Relaxed structures from a DFT study of the aqueous cleavage of the Si-N bond of Si(NH2)3-N(CH3)2 (a cluster model of SiCN) by HF with H3O⁺; 3 further explicit waters, its parts already together

They can include metastable forms and fragments. Learned potentials proposed many of the starting structures.

The reactants' complex (2 C, 1 F, 22 H, 4 N, 4 O and 1 Si atoms, charge +1, singlet), relaxed in B3LYP-D4 in a continuum of water:
34
pbc="F F F"
C 1.486 0.784 2.636
N 0.487 -0.123 1.986
C 0.202 -1.312 2.852
Si 0.866 -0.619 0.251
N -0.318 -1.55 -0.463
N 2.371 -1.343 0.311
N 0.777 0.966 -0.606
F -1.631 1.996 -0.528
O -1.155 -0.46 -4.079
O 1.303 0.391 -3.274
O -2.564 -0.041 -1.798
O -1.874 1.325 1.949
H 2.436 0.253 2.772
H 1.638 1.678 2.02
H 1.091 1.083 3.616
H -0.573 -1.927 2.379
H -0.155 -0.952 3.826
H 1.12 -1.897 2.983
H -1.156 -1.157 -0.902
H -0.389 -2.551 -0.297
H 2.72 -1.903 -0.463
H 3.108 -1.083 0.964
H 1.452 1.661 -0.266
H 0.997 0.817 -1.629
H -0.193 1.425 -0.57
H -1.544 0.045 -4.808
H -0.421 0.422 1.951
H -1.735 -0.277 -3.296
H 1.575 1.149 -3.813
H 0.421 0.114 -3.636
H -3.532 -0.065 -1.781
H -2.292 0.793 -1.319
H -1.88 1.624 0.994
H -2.637 0.734 2.039

The products' complex (2 C, 1 F, 22 H, 4 N, 4 O and 1 Si atoms, charge +1, singlet), relaxed in B3LYP-D4 in a continuum of water:
34
pbc="F F F"
C -0.119 2.468 2.111
N -0.141 2.196 0.677
C 0.68 3.113 -0.109
Si 0.673 -1.345 -1.15
N 1.725 0.148 -1.882
N -0.234 -2.853 -0.306
N 0.82 -0.47 0.558
F 2.162 -2.114 -0.81
O 0.549 -2.072 -2.706
O -2.726 -0.095 0.515
O -1.397 -1.758 2.221
O -0.822 -0.497 -1.362
H -0.791 1.768 2.631
H 0.901 2.314 2.501
H -0.425 3.503 2.362
H 1.744 2.964 0.14
H 0.547 2.905 -1.181
H 0.435 4.178 0.073
H 2.389 0.578 -1.231
H 1.118 0.9 -2.22
H -1.25 -0.705 -2.204
H -0.686 -2.637 0.598
H 0.455 0.531 0.538
H 0.295 -0.934 1.307
H -1.104 2.225 0.339
H -3.557 -0.448 0.164
H 1.292 -2.648 -2.929
H 1.791 -0.436 0.879
H -2.057 -0.235 -0.207
H 2.274 -0.17 -2.685
H 0.405 -3.636 -0.142
H -1.963 -2.358 2.729
H -2.01 -1.179 1.703
H -0.971 -3.201 -0.926

An intermediate (2 C, 1 F, 22 H, 4 N, 4 O and 1 Si atoms, charge +1, singlet), relaxed in B3LYP-D4 in a continuum of water:
34
pbc="F F F"
C -1.687 -2.358 2.029
N -0.53 -2.08 1.133
C -0.835 -2.511 -0.26
Si 0.263 -0.249 1.3
N 1.046 1.506 1.57
N 1.667 -0.753 0.419
N -1.14 0.459 0.6
F 0.316 -0.484 2.926
O -1.051 0.693 -2.285
O 1.705 0.277 -2.224
O -0.941 3.423 -1.998
O 1.59 2.801 -0.964
H -2.553 -1.764 1.71
H -1.424 -2.099 3.06
H -1.947 -3.424 1.968
H -1.07 -3.585 -0.269
H 0.024 -2.319 -0.912
H -1.702 -1.951 -0.631
H 1.943 1.456 2.065
H 1.225 2.016 0.676
H 0.731 3.133 -1.312
H 2.545 -0.28 0.629
H -1.317 1.453 0.728
H -2.027 -0.038 0.597
H 0.224 -2.692 1.466
H 2.37 -0.178 -2.761
H -1.1 0.548 -1.309
H -0.11 0.495 -2.481
H 1.699 -0.181 -1.342
H 0.447 2.109 2.143
H 1.863 -1.744 0.286
H -1.056 2.461 -2.206
H 1.757 1.992 -1.493
H -0.929 3.87 -2.858

An intermediate (2 C, 1 F, 22 H, 4 N, 4 O and 1 Si atoms, charge +1, singlet), relaxed in B3LYP-D4 in a continuum of water:
34
pbc="F F F"
C 1.292 -1.583 1.892
N 1.34 -0.469 0.898
C 2.584 0.34 1.074
Si -0.295 0.476 0.775
N -1.537 0.079 1.861
N -0.973 -0.865 -0.458
N 0.312 1.839 2.045
F 0.24 0.522 -2.695
O -0.168 1.6 -0.413
O -2.15 0.672 -3.697
O 2.08 -1.124 -1.807
O -3.549 -0.002 -1.44
H 2.225 -2.158 1.825
H 0.441 -2.239 1.679
H 1.188 -1.161 2.9
H 2.578 1.179 0.368
H 2.655 0.706 2.105
H 3.446 -0.306 0.864
H -2.223 -0.651 1.693
H -3.851 0.822 -1.03
H -3.113 0.277 -2.286
H -0.477 -0.855 -1.358
H -0.462 2.487 2.23
H 1.075 2.421 1.687
H 1.477 -0.9 -0.043
H -2.241 0.026 -4.413
H -0.054 1.262 -1.352
H 0.609 1.481 2.96
H -1.208 0.586 -3.376
H -1.664 0.507 2.773
H -0.975 -1.83 -0.114
H 1.442 -0.515 -2.266
H 1.908 -2 -2.183
H -1.957 -0.625 -0.698

An intermediate (2 C, 1 F, 22 H, 4 N, 4 O and 1 Si atoms, charge +1, singlet), relaxed in B3LYP-D4 in a continuum of water:
34
pbc="F F F"
C -0.944 -1.463 -0.41
N -1.46 -0.33 0.415
C -2.469 0.468 -0.345
Si -0.112 0.761 1.235
N -1.291 0.812 2.846
N 1.006 -0.171 2.112
N -0.363 2.434 1.056
F 2.503 -0.918 -0.918
O 0.901 0.713 -0.233
O 2.276 -3.329 0.166
O 0.345 1.618 -2.604
O 1.868 -0.478 -3.455
H -1.781 -2.136 -0.64
H -0.176 -2.002 0.156
H -0.518 -1.073 -1.34
H -2.929 1.207 0.322
H -3.239 -0.21 -0.737
H -1.966 0.979 -1.173
H -1.447 -0.104 3.281
H -2.221 1.21 2.669
H 1.9 -0.465 1.732
H 0.894 -0.446 3.082
H 0.094 2.977 0.33
H -0.976 3.001 1.633
H -0.866 1.4 3.571
H 1.622 -0.045 -0.492
H -1.974 -0.78 1.18
H 0.623 1.159 -1.097
H 3.154 -3.735 0.118
H 2.387 -2.436 -0.245
H 0.79 2.448 -2.834
H 0.871 0.904 -3.05
H 2.141 -0.739 -2.538
H 1.358 -1.229 -3.793

An intermediate (2 C, 1 F, 22 H, 4 N, 4 O and 1 Si atoms, charge +1, singlet), relaxed in B3LYP-D4 in a continuum of water:
34
pbc="F F F"
C -1.962 0.198 -1.69
N -1.094 0.649 -0.566
C -1.939 1.189 0.535
Si 0.339 -0.659 0.009
N 1.15 -0.408 -1.497
N -0.871 -1.912 0.275
N 1.732 -1.962 0.524
F -1.107 -3.402 -1.748
O 0.772 0.265 1.309
O 1.265 2.846 0.813
O 2.822 1.917 -1.22
O -0.593 -0.222 3.686
H -2.664 -0.563 -1.327
H -1.358 -0.23 -2.498
H -2.535 1.052 -2.078
H -1.311 1.687 1.28
H -2.658 1.911 0.123
H -2.491 0.37 1.013
H 0.654 -0.039 -2.306
H 2.282 1.095 -1.345
H -1.826 -1.603 0.463
H -0.641 -2.587 1.008
H -1.524 -0.063 3.472
H 1.742 -2.82 -0.041
H 1.822 -1.102 -1.821
H -0.555 1.447 -0.921
H 0.908 1.247 1.196
H -1.009 -2.788 -0.94
H 1.892 2.657 0.07
H 1.795 3.287 1.494
H 2.774 2.38 -2.07
H 1.636 -2.256 1.502
H -0.116 -0.031 2.848
H 2.668 -1.549 0.448

An intermediate (2 C, 1 F, 22 H, 4 N, 4 O and 1 Si atoms, charge +1, singlet), relaxed in B3LYP-D4 in a continuum of water:
34
pbc="F F F"
C -1.824 -1.933 -0.365
N -0.585 -1.353 0.21
C 0.445 -2.408 0.375
Si 0.078 0.36 -0.644
N 0.435 2.176 -1.34
N 1.311 -0.412 -1.693
N -1.31 1.256 0.446
F -1.098 0.233 -1.86
O 1.129 0.639 0.703
O -1.58 -0.455 2.905
O 0.709 0.953 3.353
O 2.684 1.378 -3.236
H -2.146 -2.79 0.245
H -2.619 -1.18 -0.378
H -1.629 -2.27 -1.39
H 0.059 -3.194 1.041
H 1.351 -1.976 0.815
H 0.683 -2.85 -0.6
H 1.157 2.149 -2.073
H -0.389 2.616 -1.762
H 0.91 -1.058 -2.374
H 2.209 0.654 -2.715
H 2.051 0.379 0.578
H -1.602 0.726 1.283
H 0.781 2.815 -0.618
H -0.826 0.087 3.247
H 0.889 0.896 2.378
H 2.051 -0.92 -1.21
H -0.835 -1.079 1.169
H -2.356 -0.191 3.42
H 0.606 1.898 3.538
H -2.156 1.442 -0.099
H 2.404 1.253 -4.155
H -0.987 2.159 0.806
